Relaxed point defects in ThBaP2 (R-3m)

Each is one defect in a periodic cell, named by the atoms that it adds and removes. Nearby atoms may have rearranged, and its site needn't be the most stable one. Unless it was free, the lattice is the bulk crystal's, which may come from another functional.

One P vacancy (Ba12P23Th12, charge +3), loosely relaxed in r2SCAN:
47
Lattice="-8.6685 2.5024 -7.39 -2.1671 -8.7583 -7.39 -10.8356 1.2512 7.39" pbc="T T T"
Ba -10.841 -3.669 -11.189
P -6.55 -6.235 -8.926
P -13.005 -2.558 -8.939
P -8.673 -2.55 -8.927
Th -17.38 -4.997 -7.419
Th -10.837 -1.267 -7.406
Th -13.177 -4.907 -7.263
Th -8.492 -4.9 -7.263
P -8.712 -7.482 -5.928
P -10.836 -3.808 -5.928
P -13.007 -0.004 -5.851
P -4.332 -7.505 -5.834
P -19.511 -3.755 -5.819
P -15.193 -3.733 -5.82
P -6.468 -3.735 -5.821
P -8.666 0.001 -5.83
Ba -10.906 1.214 -3.815
Ba -6.425 1.205 -3.802
Ba -15.173 -6.266 -3.671
Ba -10.834 -6.257 -3.731
Ba -6.502 -6.269 -3.688
Ba -17.336 -2.504 -3.666
Ba -12.99 -2.496 -3.676
Ba -8.681 -2.495 -3.688
Ba -4.332 -2.502 -3.688
Ba -15.16 1.262 -3.677
P -13.003 -5.009 -1.559
P -2.174 -1.254 -1.554
P -6.552 -1.221 -1.551
P -17.342 2.504 -1.559
P -8.672 -5.007 -1.542
P -15.153 -1.24 -1.55
P -10.791 -1.22 -1.538
P -12.954 2.526 -1.536
Th -10.847 -3.791 -0.03
Th -15.126 -3.748 -0.033
Th -6.493 -3.745 -0.033
Th -17.31 0.036 -0.03
Th -12.986 0.008 -0.009
Th -4.349 0.006 -0.018
Th -0.02 -0.012 -0.007
Th -8.672 -0.201 0.131
P -12.998 -2.508 1.549
P -15.169 1.257 1.548
P -10.785 1.282 1.469
P -8.664 -2.532 1.575
Ba -10.849 -1.243 3.717

One Ba vacancy (Ba11P24Th12, charge -2), loosely relaxed in r2SCAN:
47
Lattice="-8.6685 2.5024 -7.39 -2.1671 -8.7583 -7.39 -10.8356 1.2512 7.39" pbc="T T T"
Ba -10.845 -3.738 -11.092
P -10.827 -6.256 -8.968
P -6.481 -6.252 -8.977
P -13.027 -2.514 -8.973
P -8.65 -2.49 -8.974
Th -17.353 -5 -7.411
Th -12.981 -5.023 -7.379
Th -8.682 -5.016 -7.384
Th -4.326 -5.014 -7.386
Th -15.169 -1.257 -7.383
Th -10.839 -1.258 -7.404
Th -6.5 -1.244 -7.381
P -8.625 -7.534 -5.953
P -10.83 -3.712 -5.949
P -4.352 -7.524 -5.814
P -19.506 -3.762 -5.825
P -15.147 -3.775 -5.83
P -6.509 -3.766 -5.829
P -13.001 -0.004 -5.816
P -8.687 -0.016 -5.814
Ba -15.033 -6.256 -3.703
Ba -6.633 -6.257 -3.697
Ba -12.949 -2.607 -3.701
Ba -8.728 -2.619 -3.699
Ba -17.326 -2.5 -3.692
Ba -4.338 -2.508 -3.694
Ba -10.844 1.24 -3.704
Ba -6.488 1.223 -3.701
Ba -15.226 1.348 -3.695
P -15.17 -1.255 -1.577
P -10.831 -1.29 -1.579
P -6.522 -1.277 -1.582
P -2.15 -1.246 -1.579
P -13.023 2.519 -1.575
P -13.038 -4.99 -1.451
P -17.34 2.456 -1.453
P -8.632 -4.987 -1.444
Th -12.985 -7.504 -0.017
Th -10.834 -3.778 -0.013
Th -12.993 0.001 -0.021
Th -8.675 0.018 0.008
Th -4.336 -0.006 -0.019
P -10.867 1.228 1.44
P -12.987 -2.479 1.575
P -8.664 -2.475 1.563
P -15.135 1.247 1.574
Ba -10.765 -1.145 3.684

One Ba vacancy (Ba11P24Th12, charge -1, atomic moments summing to 0.5 μB), loosely relaxed in r2SCAN:
47
Lattice="-8.6685 2.5024 -7.39 -2.1671 -8.7583 -7.39 -10.8356 1.2512 7.39" pbc="T T T"
Ba -10.852 -3.739 -11.088
P -10.829 -6.26 -8.967
P -6.474 -6.247 -8.965
P -13.029 -2.501 -8.97
P -8.644 -2.487 -8.979
Th -17.354 -5.004 -7.39
Th -12.98 -5.011 -7.401
Th -8.686 -5.01 -7.401
Th -4.321 -5.002 -7.374
Th -10.83 -1.266 -7.408
Th -15.167 -1.249 -7.384
Th -6.502 -1.245 -7.381
P -8.635 -7.526 -5.951
P -10.83 -3.723 -5.946
P -4.356 -7.523 -5.829
P -19.509 -3.76 -5.822
P -15.143 -3.769 -5.839
P -6.512 -3.768 -5.836
P -12.997 -0.004 -5.825
P -8.687 -0.024 -5.812
Ba -15.032 -6.26 -3.709
Ba -6.632 -6.262 -3.693
Ba -12.948 -2.604 -3.701
Ba -8.734 -2.624 -3.689
Ba -17.324 -2.501 -3.7
Ba -4.332 -2.507 -3.702
Ba -10.844 1.243 -3.702
Ba -6.485 1.225 -3.699
Ba -15.222 1.345 -3.698
P -15.172 -1.256 -1.578
P -10.839 -1.288 -1.572
P -6.516 -1.281 -1.59
P -2.156 -1.244 -1.563
P -13.025 2.51 -1.562
P -17.337 2.463 -1.452
P -13.035 -4.994 -1.447
P -8.634 -4.994 -1.437
Th -10.834 -3.772 0.001
Th -13.005 -0.011 -0.014
Th -8.664 0.008 -0.014
Th -4.346 -0.007 -0.025
Th -19.482 3.749 0
P -10.862 1.232 1.422
P -12.981 -2.485 1.579
P -8.663 -2.472 1.563
P -15.142 1.246 1.571
Ba -10.767 -1.135 3.681

One Th vacancy (Ba12P24Th11, charge -4), loosely relaxed in r2SCAN:
47
Lattice="-8.6685 2.5024 -7.39 -2.1671 -8.7583 -7.39 -10.8356 1.2512 7.39" pbc="T T T"
Ba -10.836 -3.805 -11.187
P -10.825 -6.252 -8.969
P -6.505 -6.255 -8.985
P -8.67 -2.509 -8.988
P -13.026 -2.536 -8.943
Th -17.402 -5.013 -7.367
Th -13.001 -4.999 -7.393
Th -8.675 -5.01 -7.397
Th -10.786 -1.195 -7.422
P -8.703 -7.49 -5.861
P -10.833 -3.79 -5.859
P -6.512 -3.759 -5.889
P -12.976 0.011 -5.868
P -15.119 -3.749 -5.843
P -4.541 -7.403 -5.748
P -19.283 -3.629 -5.722
P -8.678 -0.231 -5.744
Ba -10.761 1.292 -3.809
Ba -6.543 1.275 -3.796
Ba -6.555 -6.246 -3.7
Ba -8.684 -2.559 -3.7
Ba -17.265 -2.464 -3.675
Ba -4.391 -2.541 -3.723
Ba -12.981 -2.443 -3.697
Ba -15.104 1.24 -3.7
Ba -15.119 -6.278 -3.602
Ba -10.9 -6.292 -3.586
P -12.986 -4.771 -1.652
P -2.38 -1.37 -1.674
P -17.12 2.398 -1.653
P -6.541 -1.255 -1.558
P -8.68 -5.014 -1.53
P -15.151 -1.241 -1.507
P -10.83 -1.211 -1.539
P -12.961 2.489 -1.537
Th -15.13 -3.815 -0.003
Th -10.872 -3.809 0.02
Th -6.498 -3.749 0.001
Th -12.987 0.008 0.001
Th -8.659 -0.006 -0.006
Th -4.263 0.009 -0.028
Th -17.371 0.064 -0.003
P -12.989 -2.495 1.586
P -8.643 -2.464 1.55
P -10.834 1.248 1.57
P -15.158 1.251 1.587
Ba -10.833 -1.196 3.793

One Th vacancy (Ba12P24Th11, charge -3, atomic moments summing to 0.5 μB), loosely relaxed in r2SCAN:
47
Lattice="-8.6685 2.5024 -7.39 -2.1671 -8.7583 -7.39 -10.8356 1.2512 7.39" pbc="T T T"
Ba -10.824 -3.8 -11.174
P -10.826 -6.255 -8.97
P -6.508 -6.248 -8.975
P -8.665 -2.509 -8.978
P -13.024 -2.542 -8.946
Th -12.996 -5.004 -7.395
Th -8.683 -5.011 -7.399
Th -10.808 -1.205 -7.445
Th -17.384 -5 -7.34
P -8.684 -7.501 -5.861
P -10.836 -3.772 -5.855
P -6.518 -3.768 -5.878
P -12.984 0.009 -5.858
P -4.517 -7.398 -5.759
P -15.113 -3.751 -5.843
P -8.664 -0.212 -5.759
P -19.282 -3.627 -5.726
Ba -10.774 1.287 -3.787
Ba -6.529 1.277 -3.786
Ba -6.549 -6.25 -3.684
Ba -17.261 -2.459 -3.68
Ba -12.98 -2.454 -3.708
Ba -8.681 -2.55 -3.69
Ba -4.403 -2.542 -3.716
Ba -15.115 1.249 -3.711
Ba -15.134 -6.279 -3.611
Ba -10.889 -6.289 -3.613
P -2.378 -1.374 -1.673
P -12.997 -4.792 -1.64
P -6.55 -1.253 -1.551
P -17.146 2.397 -1.639
P -8.682 -5.01 -1.538
P -15.143 -1.236 -1.521
P -10.825 -1.23 -1.544
P -12.976 2.497 -1.536
Th -4.276 -0.003 -0.057
Th -15.144 -3.787 -0.006
Th -10.857 -3.795 0.05
Th -6.495 -3.755 -0.005
Th -17.353 0.036 -0.002
Th -12.98 0.006 0.001
Th -8.668 0.004 -0.001
P -8.634 -2.462 1.545
P -13 -2.494 1.583
P -15.153 1.245 1.578
P -10.838 1.254 1.572
Ba -10.836 -1.204 3.775

One interstitial P atom (Ba12P25Th12, charge +1), loosely relaxed in r2SCAN:
49
Lattice="-8.6685 2.5024 -7.39 -2.1671 -8.7583 -7.39 -10.8356 1.2512 7.39" pbc="T T T"
Ba -10.889 -3.751 -11.041
P -6.573 -6.334 -9.02
P -10.828 -6.245 -8.912
P -8.641 -2.525 -8.902
P -13.016 -2.47 -8.819
Th -17.341 -4.976 -7.392
Th -12.999 -4.971 -7.368
Th -8.677 -5.041 -7.421
Th -15.171 -1.228 -7.355
Th -10.816 -1.243 -7.369
P -4.302 -7.642 -5.902
P -8.656 -7.483 -5.836
P -10.757 -3.775 -5.84
P -19.509 -3.722 -5.835
P -15.18 -3.748 -5.829
P -6.266 -3.67 -5.79
P -12.999 0.006 -5.819
P -8.633 -0.039 -5.837
P -4.328 -4.524 -5.139
Ba -15.154 -6.258 -3.757
Ba -10.804 -6.269 -3.733
Ba -6.456 -6.255 -3.657
Ba -17.367 -2.485 -3.734
Ba -12.964 -2.492 -3.742
Ba -8.653 -2.484 -3.659
Ba -15.174 1.272 -3.724
Ba -10.817 1.252 -3.706
Ba -6.555 1.276 -3.72
Ba -4.369 -2.145 -3.435
P -12.925 -5.062 -1.653
P -15.163 -1.246 -1.637
P -17.321 2.504 -1.563
P -12.991 2.532 -1.555
P -8.69 -4.985 -1.541
P -10.871 -1.267 -1.512
P -6.573 -1.216 -1.466
P -2.112 -1.249 -1.517
Th -15.151 -3.869 -0.354
Th -17.301 0.061 -0.064
Th -13.045 0.072 -0.062
Th -10.828 -3.788 -0.034
Th -8.708 0.006 0.033
Th -4.328 -0.001 0.05
Th -19.487 3.741 0
P -10.876 1.241 1.538
P -15.177 1.281 1.512
P -13.214 -2.456 1.554
P -8.74 -2.504 1.559
Ba -10.868 -1.245 3.716

One interstitial P atom (Ba12P25Th12, charge +3), loosely relaxed in r2SCAN:
49
Lattice="-8.6685 2.5024 -7.39 -2.1671 -8.7583 -7.39 -10.8356 1.2512 7.39" pbc="T T T"
Ba -10.875 -3.746 -11.06
P -6.594 -6.352 -8.983
P -10.835 -6.216 -8.92
P -13.015 -2.458 -8.916
P -8.635 -2.473 -8.908
Th -4.326 -5.5 -7.6
Th -8.705 -5.034 -7.461
Th -17.332 -4.938 -7.387
Th -12.99 -4.943 -7.375
Th -10.83 -1.248 -7.38
Th -8.629 2.453 -7.38
Th -15.181 -1.236 -7.345
P -6.194 -3.715 -5.908
P -4.33 -7.616 -5.796
P -8.643 -7.468 -5.831
P -19.538 -3.665 -5.841
P -15.15 -3.712 -5.822
P -10.761 -3.746 -5.839
P -13.012 -0.028 -5.788
P -8.678 -0.004 -5.814
Ba -15.17 -6.265 -3.753
Ba -10.779 -6.254 -3.734
Ba -6.458 -6.242 -3.681
Ba -17.375 -2.531 -3.714
Ba -12.952 -2.537 -3.703
Ba -8.658 -2.468 -3.656
Ba -10.831 1.234 -3.658
Ba -15.167 1.264 -3.705
Ba -6.552 1.27 -3.705
Ba -4.342 -2.373 -3.506
P -12.912 -5.091 -1.619
P -8.678 -4.948 -1.562
P -17.331 2.522 -1.583
P -13.001 2.576 -1.555
P -10.868 -1.204 -1.5
P -6.544 -1.24 -1.509
P -2.157 -1.225 -1.499
P -15.167 -1.396 -1.449
Th -10.794 -3.769 -0.072
Th -4.383 -0.083 0.041
Th -8.674 0.007 0.025
Th -17.403 0.184 0.014
Th -12.946 0.205 0.02
P -15.135 -1.624 0.724
P -13.265 -2.507 1.468
P -8.735 -2.491 1.581
P -10.826 1.29 1.562
P -15.208 1.459 1.579
Ba -10.867 -1.224 3.716

One interstitial P atom (Ba12P25Th12, charge -1), loosely relaxed in r2SCAN:
49
Lattice="-8.6685 2.5024 -7.39 -2.1671 -8.7583 -7.39 -10.8356 1.2512 7.39" pbc="T T T"
Ba -10.585 -3.609 -11.572
P -11.632 -4.23 -9.074
P -8.578 -2.46 -8.99
P -10.73 -6.431 -8.946
P -6.545 -6.246 -8.946
P -13.103 -2.342 -8.924
Th -17.34 -5.017 -7.43
Th -8.764 -4.972 -7.434
Th -10.849 -1.344 -7.434
Th -6.509 -1.252 -7.392
Th -15.179 -1.241 -7.348
Th -13.13 -5.085 -7.121
P -19.443 -3.812 -5.964
P -4.294 -7.488 -5.94
P -6.518 -3.772 -5.866
P -8.693 -0.009 -5.861
P -8.644 -7.475 -5.814
P -15.251 -3.726 -5.759
P -12.961 0.009 -5.819
P -10.845 -3.751 -5.679
Ba -15.209 -6.281 -3.659
Ba -10.797 -6.267 -3.686
Ba -6.351 -6.283 -3.677
Ba -17.345 -2.5 -3.694
Ba -12.991 -2.462 -3.676
Ba -8.636 -2.488 -3.693
Ba -4.346 -2.497 -3.725
Ba -6.494 1.235 -3.727
Ba -15.152 1.26 -3.721
Ba -10.785 1.387 -3.674
P -13.007 -5.014 -1.564
P -8.629 -5.002 -1.583
P -2.19 -1.297 -1.557
P -15.178 -1.238 -1.583
P -10.806 -1.217 -1.574
P -6.489 -1.245 -1.557
P -17.331 2.489 -1.585
P -13.02 2.497 -1.53
Th -15.206 -3.727 -0.062
Th -10.808 -3.738 -0.108
Th -13.015 0.005 -0.039
Th -8.659 -0.007 0.041
Th -4.351 -0.004 0
P -13.018 -2.418 1.43
P -15.152 1.257 1.531
P -8.691 -2.508 1.551
P -10.853 1.16 1.635
Ba -10.842 -1.262 3.703
Th -10.833 1.2 7.327

One interstitial P atom (Ba12P25Th12, charge +2, atomic moments summing to 0.4 μB), loosely relaxed in r2SCAN:
49
Lattice="-8.6685 2.5024 -7.39 -2.1671 -8.7583 -7.39 -10.8356 1.2512 7.39" pbc="T T T"
Ba -10.869 -3.73 -11.08
P -6.588 -6.362 -8.989
P -10.83 -6.21 -8.909
P -13.011 -2.461 -8.923
P -8.64 -2.467 -8.906
Th -4.33 -5.463 -7.579
Th -8.675 -5.02 -7.438
Th -17.336 -4.934 -7.388
Th -12.983 -4.939 -7.373
Th -15.185 -1.238 -7.354
Th -10.833 -1.247 -7.376
P -6.272 -3.723 -5.882
P -4.327 -7.62 -5.789
P -8.642 -7.48 -5.837
P -19.538 -3.683 -5.842
P -15.153 -3.713 -5.821
P -10.782 -3.74 -5.839
P -13.009 -0.028 -5.791
P -8.668 -0.005 -5.818
Ba -15.165 -6.257 -3.752
Ba -10.785 -6.252 -3.73
Ba -6.461 -6.225 -3.697
Ba -17.379 -2.523 -3.702
Ba -12.965 -2.531 -3.689
Ba -8.656 -2.474 -3.668
Ba -10.825 1.244 -3.661
Ba -15.168 1.265 -3.695
Ba -6.549 1.282 -3.703
Ba -4.351 -2.376 -3.54
P -12.915 -5.099 -1.616
P -17.328 2.51 -1.578
P -13.001 2.566 -1.555
P -8.686 -4.95 -1.549
P -15.166 -1.368 -1.486
P -10.863 -1.208 -1.512
P -6.544 -1.243 -1.517
P -2.16 -1.23 -1.511
Th -10.821 -3.747 -0.048
Th -4.376 -0.08 0.038
Th -8.677 0.013 0.023
Th -17.385 0.159 0.021
Th -12.96 0.184 0.023
Th -19.467 3.707 0.006
P -15.137 -1.686 0.71
P -13.198 -2.507 1.498
P -8.713 -2.483 1.576
P -10.831 1.286 1.559
P -15.203 1.462 1.589
Ba -10.862 -1.228 3.704

One interstitial P atom (Ba12P25Th12, charge +4, atomic moments summing to 0.5 μB), loosely relaxed in r2SCAN:
49
Lattice="-8.6685 2.5024 -7.39 -2.1671 -8.7583 -7.39 -10.8356 1.2512 7.39" pbc="T T T"
Ba -10.882 -3.747 -11.063
P -6.585 -6.338 -8.987
P -10.836 -6.225 -8.927
P -13.016 -2.47 -8.911
P -8.666 -2.479 -8.927
Th -4.333 -5.49 -7.592
Th -8.722 -5.038 -7.465
Th -17.334 -4.948 -7.394
Th -12.979 -4.935 -7.366
Th -10.847 -1.247 -7.37
Th -8.641 2.468 -7.377
Th -15.181 -1.246 -7.332
P -6.191 -3.68 -5.908
P -4.329 -7.595 -5.796
P -8.637 -7.459 -5.834
P -19.511 -3.691 -5.844
P -15.172 -3.743 -5.82
P -10.761 -3.743 -5.835
P -13.022 -0.025 -5.783
P -8.681 0.001 -5.815
Ba -15.155 -6.282 -3.741
Ba -10.784 -6.249 -3.737
Ba -6.462 -6.232 -3.679
Ba -17.369 -2.517 -3.708
Ba -12.957 -2.536 -3.706
Ba -8.648 -2.477 -3.658
Ba -10.827 1.24 -3.67
Ba -15.174 1.278 -3.71
Ba -6.549 1.253 -3.695
Ba -4.345 -2.396 -3.454
P -12.92 -5.075 -1.6
P -8.678 -4.973 -1.551
P -17.339 2.533 -1.583
P -12.996 2.582 -1.559
P -10.836 -1.232 -1.518
P -6.543 -1.245 -1.5
P -2.154 -1.225 -1.492
P -15.166 -1.355 -1.417
Th -10.781 -3.773 -0.061
Th -4.38 -0.081 0.044
Th -8.656 0.009 0.033
Th -17.476 0.184 -0.037
Th -12.857 0.208 -0.036
P -15.156 -1.564 0.743
P -13.295 -2.443 1.472
P -15.185 1.313 1.539
P -8.735 -2.497 1.578
P -10.816 1.291 1.556
Ba -10.868 -1.213 3.708

One interstitial Th atom (Ba12P24Th13, charge +4), relaxed in r2SCAN:
49
Lattice="-8.6685 2.5024 -7.39 -2.1671 -8.7583 -7.39 -10.8356 1.2512 7.39" pbc="T T T"
Ba -10.836 -3.77 -11.066
P -10.878 -6.28 -8.912
P -6.531 -6.218 -8.89
P -13.009 -2.563 -8.914
P -8.649 -2.546 -8.891
Th -13.011 -4.987 -7.41
Th -8.724 -5.035 -7.378
Th -4.378 -4.997 -7.354
Th -17.304 -4.943 -7.404
Th -10.828 -1.298 -7.402
Th -6.518 -1.292 -7.352
Th -15.158 -1.244 -7.37
P -8.697 -7.534 -5.862
P -4.319 -7.514 -5.912
P -10.874 -3.765 -5.86
P -6.553 -3.785 -5.864
P -19.492 -3.747 -5.859
P -15.158 -3.712 -5.878
P -12.94 0.035 -5.911
P -8.667 0.016 -5.91
Ba -12.971 -2.461 -3.759
Ba -15.117 1.259 -3.76
Ba -10.776 1.287 -3.78
Ba -10.843 -6.261 -3.66
Ba -6.532 -6.311 -3.737
Ba -17.369 -2.522 -3.711
Ba -8.733 -2.502 -3.738
Ba -6.514 1.259 -3.676
Ba -15.146 -5.727 -3.5
Ba -4.797 -2.766 -3.506
P -2.162 -1.249 -1.816
P -8.649 -4.994 -1.554
P -15.213 -1.272 -1.61
P -10.823 -1.262 -1.603
P -13.008 2.518 -1.602
P -12.966 -4.92 -1.467
P -6.562 -1.225 -1.52
P -17.247 2.495 -1.469
Th -12.997 0.002 -0.404
Th -12.935 -7.469 -0.007
Th -10.765 -3.756 -0.015
Th -8.659 -0.016 -0.017
Th -4.37 0.028 -0.011
P -8.627 -2.513 1.51
P -12.992 -2.439 1.636
P -15.106 1.223 1.633
P -10.905 1.216 1.632
Th -13.008 -0.006 2.814
Ba -10.364 -1.498 3.891

P in place of one Ba atom (Ba11P25Th12, charge +1), loosely relaxed in r2SCAN:
48
Lattice="-8.6685 2.5024 -7.39 -2.1671 -8.7583 -7.39 -10.8356 1.2512 7.39" pbc="T T T"
Ba -10.836 -3.761 -11.096
P -12.999 -2.492 -8.956
P -10.832 -6.275 -8.916
P -6.571 -6.277 -8.86
P -8.637 -2.507 -8.937
Th -17.298 -4.932 -7.453
Th -8.733 -4.967 -7.369
Th -4.348 -5.037 -7.357
Th -12.936 -4.932 -7.383
Th -6.505 -1.326 -7.366
Th -15.165 -1.244 -7.365
Th -10.818 -1.235 -7.401
P -19.494 -3.788 -5.878
P -10.834 -3.667 -5.923
P -8.6 0.058 -5.929
P -4.37 -7.522 -5.83
P -15.148 -3.778 -5.842
P -6.539 -3.715 -5.835
P -12.971 0.019 -5.824
P -8.997 -7.416 -5.53
P -10.844 -7.041 -4.171
Ba -15.094 -6.222 -3.667
Ba -12.932 -2.611 -3.691
Ba -8.736 -2.587 -3.668
Ba -17.319 -2.533 -3.696
Ba -4.342 -2.487 -3.693
Ba -15.148 1.219 -3.684
Ba -10.802 1.24 -3.688
Ba -6.494 1.237 -3.712
Ba -6.58 -6.245 -3.635
P -2.21 -1.203 -1.551
P -13.073 -4.938 -1.461
P -8.609 -4.949 -1.467
P -15.156 -1.242 -1.53
P -10.85 -1.226 -1.521
P -6.504 -1.232 -1.523
P -12.936 2.482 -1.482
Th -12.997 -7.429 -0.071
Th -10.833 -3.775 -0.026
Th -13.052 -0.055 -0.015
Th -4.304 -0.053 -0.005
Th -8.663 -0.023 0.031
P -15.18 1.281 1.472
P -13.009 -2.471 1.564
P -8.674 -2.508 1.572
P -10.493 1.345 1.863
Ba -10.832 -1.283 3.691
P -8.678 0.428 5.288

P in place of one Ba atom (Ba11P25Th12, charge +3), loosely relaxed in r2SCAN:
48
Lattice="-8.6685 2.5024 -7.39 -2.1671 -8.7583 -7.39 -10.8356 1.2512 7.39" pbc="T T T"
Ba -10.826 -3.755 -11.09
P -10.829 -6.273 -8.914
P -12.995 -2.477 -8.948
P -8.618 -2.483 -8.924
P -6.568 -6.28 -8.838
Th -8.744 -4.95 -7.404
Th -17.221 -4.904 -7.392
Th -12.925 -4.901 -7.41
Th -10.812 -1.232 -7.379
Th -4.35 -5.042 -7.341
Th -15.154 -1.236 -7.343
Th -6.52 -1.419 -7.248
P -19.496 -3.805 -5.908
P -10.829 -3.675 -5.921
P -8.596 0.068 -5.938
P -4.372 -7.517 -5.823
P -15.127 -3.772 -5.823
P -6.543 -3.764 -5.783
P -12.979 0.046 -5.808
P -9.024 -7.387 -5.513
P -10.839 -7.415 -4.367
Ba -12.935 -2.611 -3.684
Ba -8.755 -2.621 -3.658
Ba -17.327 -2.544 -3.685
Ba -4.339 -2.493 -3.679
Ba -15.132 1.186 -3.673
Ba -10.802 1.24 -3.679
Ba -6.486 1.244 -3.719
Ba -6.572 -6.259 -3.59
Ba -15.1 -6.222 -3.643
P -13.077 -4.932 -1.451
P -15.209 -1.236 -1.526
P -10.87 -1.215 -1.512
P -6.486 -1.22 -1.513
P -2.186 -1.208 -1.548
P -12.935 2.48 -1.461
P -8.599 -4.941 -1.43
Th -8.67 -0.089 -0.088
Th -13.059 -7.397 -0.01
Th -10.841 -3.781 -0.01
Th -13.115 -0.069 -0.041
Th -4.261 -0.067 -0.037
P -15.182 1.283 1.467
P -8.676 -2.474 1.576
P -13.002 -2.449 1.574
P -10.464 1.387 1.861
Ba -10.853 -1.317 3.697
P -8.676 0.825 5.052

P in place of one Ba atom (Ba11P25Th12, charge -1), loosely relaxed in r2SCAN:
48
Lattice="-8.6685 2.5024 -7.39 -2.1671 -8.7583 -7.39 -10.8356 1.2512 7.39" pbc="T T T"
Th -10.819 -6.216 -14.737
Ba -10.84 -3.702 -11.094
P -10.826 -6.246 -8.968
P -13.023 -2.455 -8.97
P -8.632 -2.426 -8.964
P -6.52 -6.237 -8.903
Th -12.957 -4.9 -7.454
Th -17.335 -4.973 -7.367
Th -8.717 -4.888 -7.438
Th -15.183 -1.25 -7.371
Th -10.836 -1.19 -7.382
Th -4.332 -4.993 -7.341
Th -6.49 -1.214 -7.322
P -10.851 -3.658 -5.953
P -8.852 -7.411 -5.874
P -4.415 -7.494 -5.777
P -15.125 -3.756 -5.809
P -19.5 -3.73 -5.781
P -6.532 -3.748 -5.807
P -13.025 0.05 -5.791
P -8.695 0.006 -5.779
Ba -15.014 -6.203 -3.655
Ba -6.661 -6.223 -3.662
Ba -12.947 -2.58 -3.684
Ba -8.738 -2.61 -3.694
Ba -17.292 -2.487 -3.672
Ba -4.312 -2.476 -3.689
Ba -10.856 1.268 -3.688
Ba -6.479 1.254 -3.686
Ba -15.304 1.363 -3.673
P -10.866 -1.274 -1.562
P -6.488 -1.261 -1.59
P -15.132 -1.216 -1.514
P -2.201 -1.182 -1.525
P -12.992 2.513 -1.51
P -13.059 -4.975 -1.416
P -8.636 -4.992 -1.448
P -17.351 2.483 -1.325
Th -8.665 -0.084 -0.057
Th -10.832 -3.787 -0.013
Th -12.991 -0.004 -0.001
Th -4.351 0.004 0.006
P -8.669 -2.567 1.549
P -12.966 -2.434 1.598
P -15.069 1.26 1.604
P -10.601 1.4 1.559
P -8.645 1.198 2.616
Ba -10.692 -1.12 3.71

P in place of one Ba atom (Ba11P25Th12, charge -3), loosely relaxed in r2SCAN:
48
Lattice="-8.6685 2.5024 -7.39 -2.1671 -8.7583 -7.39 -10.8356 1.2512 7.39" pbc="T T T"
Ba -10.83 -3.728 -11.112
P -10.837 -6.265 -8.999
P -6.465 -6.26 -9.007
P -13.022 -2.51 -9.003
P -8.653 -2.521 -8.992
Th -17.438 -4.967 -7.518
Th -13 -5.012 -7.419
Th -8.696 -5.035 -7.412
Th -4.32 -5.035 -7.388
Th -10.825 -1.278 -7.419
Th -15.156 -1.245 -7.386
Th -6.508 -1.314 -7.339
P -8.63 -7.533 -5.979
P -10.843 -3.74 -5.97
P -15.179 -3.782 -5.882
P -4.337 -7.516 -5.844
P -19.502 -3.76 -5.807
P -6.512 -3.787 -5.841
P -12.967 0.011 -5.846
P -8.689 -0.042 -5.805
Ba -14.939 -6.278 -3.715
Ba -6.627 -6.267 -3.724
Ba -12.981 -2.581 -3.715
Ba -8.741 -2.61 -3.719
Ba -17.321 -2.51 -3.705
Ba -4.325 -2.5 -3.721
Ba -10.84 1.248 -3.724
Ba -6.469 1.232 -3.736
Ba -15.218 1.316 -3.736
P -11.228 -7.114 -2.251
P -15.166 -1.264 -1.604
P -10.844 -1.278 -1.604
P -6.504 -1.263 -1.607
P -2.167 -1.268 -1.586
P -13.063 2.522 -1.616
P -8.561 -4.899 -1.493
P -13.054 -4.844 -1.514
P -17.293 2.176 -1.478
Th -10.839 -3.782 -0.069
Th -13.02 0 -0.041
Th -8.666 0.009 -0.025
Th -4.34 0.001 -0.041
P -10.865 1.233 1.353
P -8.671 -2.479 1.537
P -12.975 -2.481 1.566
P -15.138 1.26 1.562
Ba -10.761 -1.104 3.678
Th -10.797 1.235 7.34

P in place of one Ba atom (Ba11P25Th12, charge +2, atomic moments summing to 0.5 μB), relaxed in r2SCAN:
48
Lattice="-8.6685 2.5024 -7.39 -2.1671 -8.7583 -7.39 -10.8356 1.2512 7.39" pbc="T T T"
Ba -10.829 -3.761 -11.092
P -12.996 -2.482 -8.952
P -10.832 -6.277 -8.91
P -8.624 -2.492 -8.932
P -6.574 -6.279 -8.847
Th -8.742 -4.959 -7.383
Th -4.347 -5.045 -7.351
Th -17.258 -4.914 -7.433
Th -12.932 -4.916 -7.394
Th -15.163 -1.24 -7.356
Th -10.814 -1.235 -7.388
Th -6.511 -1.39 -7.297
P -19.494 -3.798 -5.9
P -10.833 -3.672 -5.919
P -8.594 0.066 -5.94
P -4.366 -7.52 -5.828
P -15.145 -3.774 -5.836
P -6.54 -3.742 -5.802
P -12.972 0.029 -5.816
P -9.013 -7.407 -5.515
P -10.836 -7.207 -4.254
Ba -15.097 -6.219 -3.654
Ba -12.936 -2.611 -3.689
Ba -8.747 -2.604 -3.658
Ba -17.326 -2.542 -3.688
Ba -4.342 -2.488 -3.684
Ba -15.138 1.194 -3.68
Ba -10.8 1.24 -3.686
Ba -6.492 1.242 -3.715
Ba -6.578 -6.251 -3.607
P -2.197 -1.209 -1.553
P -13.072 -4.926 -1.457
P -8.605 -4.94 -1.451
P -15.186 -1.242 -1.528
P -10.861 -1.214 -1.513
P -6.496 -1.219 -1.515
P -12.933 2.477 -1.473
Th -13.031 -7.406 -0.049
Th -10.834 -3.773 -0.018
Th -13.094 -0.065 -0.028
Th -8.668 -0.063 -0.021
Th -4.277 -0.064 -0.02
P -15.186 1.287 1.468
P -13.009 -2.461 1.569
P -8.675 -2.495 1.579
P -10.469 1.373 1.871
Ba -10.84 -1.297 3.686
P -8.676 0.623 5.137
